Relaxed structures: C2/c Ta2O5(110) on Cmce P(010)

2 cells of Ta2O5(110) on 5 of P(010), with [1-12] along [201]; the film is strained by +3.1% and −2.5% in the plane and +0.6% along its normal. The learned potential PET-MAD placed the film on the substrate, for up to three pairs of terminations. DFT then relaxed up to 6 Å on each side of the interface, with the rest of the substrate held and the rest of the film rigid, and the same atoms of each slab alone.

The interface (80 O, 100 P and 32 Ta atoms), relaxed in r2SCAN+rVV10:
212
Lattice="-6.5743 4.4837 0 -3.2871 -8.9673 0 0 0 57.6" pbc="T T F"
P -3.295 -8.531 7.16
P -4.939 -7.075 7.167
P -6.582 -4.047 7.16
P -3.295 -4.047 7.16
P -8.226 -2.591 7.167
P -4.939 -2.591 7.167
P -1.651 -2.591 7.167
P -6.582 0.436 7.16
P -3.295 0.436 7.16
P -4.939 1.893 7.167
P -4.938 -6.293 9.257
P -6.583 -4.83 9.252
P -3.296 -4.83 9.252
P -8.225 -1.809 9.257
P -4.938 -1.809 9.257
P -1.651 -1.809 9.257
P -6.583 -0.346 9.252
P -3.296 -0.346 9.252
P -4.938 2.674 9.257
P -6.583 4.137 9.252
P -3.287 -7.112 12.472
P -8.218 -4.097 12.472
P -4.931 -4.097 12.472
P -1.644 -4.097 12.472
P -6.574 -2.629 12.472
P -3.287 -2.629 12.472
P -4.931 0.387 12.472
P -1.644 0.387 12.472
P -6.574 1.855 12.472
P -3.287 1.855 12.472
P -6.574 -6.339 14.583
P -3.287 -6.339 14.583
P -8.218 -4.871 14.583
P -4.931 -4.871 14.583
P -6.574 -1.855 14.583
P -3.287 -1.855 14.583
P -8.218 -0.387 14.583
P -4.931 -0.387 14.583
P -1.644 -0.387 14.583
P -6.574 2.629 14.583
P -3.287 -8.58 17.802
P -4.931 -7.112 17.802
P -6.574 -4.097 17.802
P -3.287 -4.097 17.802
P -8.218 -2.629 17.802
P -4.931 -2.629 17.802
P -1.644 -2.629 17.802
P -6.574 0.387 17.802
P -3.287 0.387 17.802
P -4.931 1.855 17.802
P -4.931 -6.339 19.913
P -6.574 -4.871 19.913
P -3.287 -4.871 19.913
P -8.218 -1.855 19.913
P -4.931 -1.855 19.913
P -1.644 -1.855 19.913
P -6.574 -0.387 19.913
P -3.287 -0.387 19.913
P -4.931 2.629 19.913
P -6.574 4.097 19.913
P -3.287 -7.112 23.132
P -8.218 -4.097 23.132
P -4.931 -4.097 23.132
P -1.644 -4.097 23.132
P -6.574 -2.629 23.132
P -3.287 -2.629 23.132
P -4.931 0.387 23.132
P -1.644 0.387 23.132
P -6.574 1.855 23.132
P -3.287 1.855 23.132
P -6.574 -6.339 25.243
P -3.287 -6.339 25.243
P -8.218 -4.871 25.243
P -4.931 -4.871 25.243
P -6.574 -1.855 25.243
P -3.287 -1.855 25.243
P -8.218 -0.387 25.243
P -4.931 -0.387 25.243
P -1.644 -0.387 25.243
P -6.574 2.629 25.243
P -3.303 -8.615 28.447
P -6.588 -4.141 28.395
P -4.933 -2.657 28.414
P -1.643 -2.688 28.431
P -3.3 -4.153 28.455
P -8.229 -2.655 28.459
P -3.294 0.331 28.506
P -4.939 1.8 28.491
P -4.95 -7.157 28.551
P -6.576 0.328 28.551
P -6.63 -4.812 30.537
P -1.649 -1.91 30.532
P -6.584 4.054 30.548
P -4.951 -6.261 30.63
P -3.248 -4.855 30.605
P -8.274 -1.957 30.611
P -4.898 -2.008 30.569
P -6.568 -0.55 30.641
P -3.304 -0.466 30.602
P -4.925 2.611 30.578
O -5.447 -4.87 33.094
O -7.07 1.874 33.078
O -5.871 -1.79 33.184
O -0.964 0.423 33.161
Ta -4.972 -6.788 33.451
Ta -6.613 -0.021 33.463
O -7.93 -3.175 34.072
O -3.008 -0.943 34.079
O -8.199 -0.531 34.099
O -3.276 1.7 34.102
Ta -5.951 -3.479 34.325
Ta -1.02 -1.239 34.334
O -3.859 -6.401 34.845
O -5.509 0.343 34.872
O -4.281 -3.392 35.181
O -5.924 3.339 35.181
Ta -8.59 -2.086 35.467
Ta -3.662 0.156 35.47
O -6.602 -4.755 35.662
O -1.669 -2.522 35.66
O -6.619 -2.075 35.955
O -1.687 0.167 35.953
Ta -7.958 -5.511 36.71
O -2.413 -5.017 36.686
O -8.977 -3.504 36.675
Ta -3.032 -3.27 36.709
O -4.044 -1.266 36.679
O -4.05 1.711 36.693
Ta -4.195 -8.339 37.71
O -4.743 -6.52 37.688
Ta -5.839 -1.613 37.71
O -6.388 0.206 37.689
O -4.822 -3.544 37.793
O -6.464 3.183 37.793
O -7.178 -4.906 38.475
O -2.248 -2.665 38.475
O -7.203 -2.277 38.75
O -2.272 -0.035 38.75
Ta -5.09 -5.139 38.959
Ta -6.733 1.586 38.959
O -3.012 -8.061 39.226
O -4.655 -1.335 39.226
O -3.426 -5.157 39.736
O -5.07 1.569 39.736
Ta -7.926 -3.598 40.006
Ta -2.995 -1.356 40.006
O -5.809 -6.457 40.219
O -7.452 0.268 40.219
O -5.836 -3.83 40.49
O -0.905 -1.588 40.49
O -8.181 -5.188 41.151
O -3.251 -2.946 41.151
Ta -2.225 -4.862 41.295
O -8.249 -2.205 41.294
O -3.319 0.037 41.294
Ta -3.869 1.863 41.295
O -3.954 -8.137 42.204
Ta -5.051 -3.24 42.203
O -5.597 -1.412 42.204
Ta -6.695 3.486 42.203
O -4.024 -5.154 42.348
O -5.668 1.572 42.348
O -6.369 -6.513 43.008
O -8.013 0.212 43.008
O -6.394 -3.884 43.283
O -1.463 -1.642 43.283
Ta -4.281 -6.746 43.492
Ta -5.924 -0.021 43.492
O -8.777 -5.184 43.759
O -3.846 -2.942 43.759
O -2.617 -6.763 44.269
O -4.261 -0.038 44.269
Ta -7.117 -5.204 44.539
Ta -2.186 -2.962 44.539
O -6.643 -1.339 44.752
O -1.712 0.903 44.752
O -5.027 -5.437 45.023
O -6.67 1.289 45.023
O -2.463 -4.553 45.721
O -4.107 2.172 45.721
O -7.471 -3.809 45.781
Ta -8.015 -1.99 45.78
O -2.54 -1.567 45.781
Ta -3.085 0.252 45.78
O -3.241 -6.827 46.803
Ta -4.252 -4.859 46.817
O -4.875 -3.119 46.775
O -4.885 -0.102 46.803
Ta -5.896 1.867 46.817
O -6.518 3.606 46.775
O -7.23 -1.559 47.544
O -2.299 0.683 47.544
O -5.609 -5.599 47.892
O -7.253 1.126 47.892
Ta -3.609 -8.271 47.992
Ta -5.253 -1.546 47.992
O -2.97 -4.749 48.359
O -4.613 1.976 48.359
O -8.285 -3.98 48.465
O -3.355 -1.738 48.465
Ta -6.243 -6.899 49.228
Ta -7.887 -0.173 49.228
O -5.555 -3.107 49.318
O -0.625 -0.866 49.318
O -4.263 -7.203 49.396
O -5.906 -0.478 49.396
Ta -7.18 -3.631 49.858
Ta -2.249 -1.389 49.858
O -7.91 -1.941 50.342
O -2.98 0.301 50.342
O -6.767 -5.456 50.453
O -1.836 -3.214 50.453

The strained slab of C2/c Ta2O5(110) alone (80 O and 32 Ta atoms), relaxed in r2SCAN+rVV10:
112
Lattice="-6.5743 4.4837 0 -3.2871 -8.9673 0 0 0 30.72" pbc="T T F"
O -5.462 -4.875 6.656
O -7.106 1.85 6.656
O -5.952 -1.69 6.761
O -1.021 0.551 6.761
Ta -5.023 -6.712 7.225
Ta -6.666 0.014 7.225
O -7.97 -3.122 7.697
O -3.039 -0.881 7.697
O -8.28 -0.497 7.8
O -3.35 1.744 7.8
Ta -5.984 -3.444 7.873
Ta -1.053 -1.202 7.873
O -3.931 -6.367 8.627
O -5.574 0.359 8.628
O -4.334 -3.357 8.762
O -5.977 3.369 8.763
Ta -8.606 -2.06 9.119
Ta -3.675 0.182 9.119
O -6.636 -4.73 9.218
O -1.705 -2.488 9.218
O -6.639 -2.055 9.566
O -1.709 0.186 9.566
Ta -7.984 -5.477 10.304
O -2.424 -4.977 10.336
O -8.985 -3.503 10.306
Ta -3.053 -3.235 10.304
O -4.055 -1.262 10.306
O -4.068 1.749 10.336
Ta -4.211 -8.335 11.325
O -4.761 -6.516 11.311
Ta -5.854 -1.61 11.325
O -6.404 0.209 11.311
O -4.839 -3.536 11.392
O -6.483 3.19 11.392
O -7.197 -4.898 12.085
O -2.266 -2.656 12.085
O -7.222 -2.269 12.36
O -2.291 -0.027 12.36
Ta -5.109 -5.131 12.569
Ta -6.752 1.595 12.569
O -3.031 -8.052 12.836
O -4.674 -1.327 12.836
O -3.445 -5.148 13.346
O -5.089 1.578 13.346
Ta -7.945 -3.589 13.616
Ta -3.014 -1.347 13.616
O -5.827 -6.449 13.829
O -7.471 0.277 13.829
O -5.855 -3.821 14.101
O -0.924 -1.58 14.101
O -8.2 -5.179 14.761
O -3.27 -2.938 14.761
Ta -2.244 -4.854 14.905
O -8.268 -2.196 14.904
O -3.337 0.046 14.904
Ta -3.888 1.872 14.905
O -3.973 -8.129 15.814
Ta -5.07 -3.231 15.813
O -5.616 -1.403 15.814
Ta -6.714 3.494 15.813
O -4.043 -5.145 15.958
O -5.687 1.58 15.958
O -6.388 -6.504 16.618
O -8.032 0.221 16.618
O -6.413 -3.875 16.893
O -1.482 -1.634 16.893
Ta -4.3 -6.737 17.102
Ta -5.943 -0.012 17.102
O -8.796 -5.175 17.369
O -3.865 -2.933 17.369
O -2.636 -6.755 17.879
O -4.28 -0.029 17.879
Ta -7.136 -5.196 18.149
Ta -2.205 -2.954 18.149
O -6.662 -1.33 18.362
O -1.731 0.912 18.362
O -5.046 -5.428 18.634
O -6.689 1.297 18.634
O -2.482 -4.545 19.331
O -4.126 2.181 19.331
O -7.49 -3.801 19.391
Ta -8.034 -1.982 19.39
O -2.559 -1.559 19.391
Ta -3.104 0.26 19.39
O -3.26 -6.818 20.413
Ta -4.271 -4.85 20.427
O -4.894 -3.111 20.385
O -4.904 -0.093 20.413
Ta -5.914 1.875 20.427
O -6.537 3.615 20.385
O -7.249 -1.55 21.154
O -2.318 0.692 21.154
O -5.628 -5.591 21.502
O -7.272 1.135 21.502
Ta -3.628 -8.262 21.602
Ta -5.272 -1.537 21.602
O -2.989 -4.741 21.969
O -4.632 1.985 21.969
O -8.304 -3.971 22.075
O -3.373 -1.73 22.075
Ta -6.262 -6.89 22.838
Ta -7.906 -0.165 22.838
O -5.574 -3.099 22.928
O -0.644 -0.857 22.928
O -4.282 -7.194 23.006
O -5.925 -0.469 23.006
Ta -7.199 -3.622 23.468
Ta -2.268 -1.38 23.468
O -7.929 -1.932 23.953
O -2.999 0.31 23.953
O -6.786 -5.447 24.063
O -1.855 -3.205 24.063
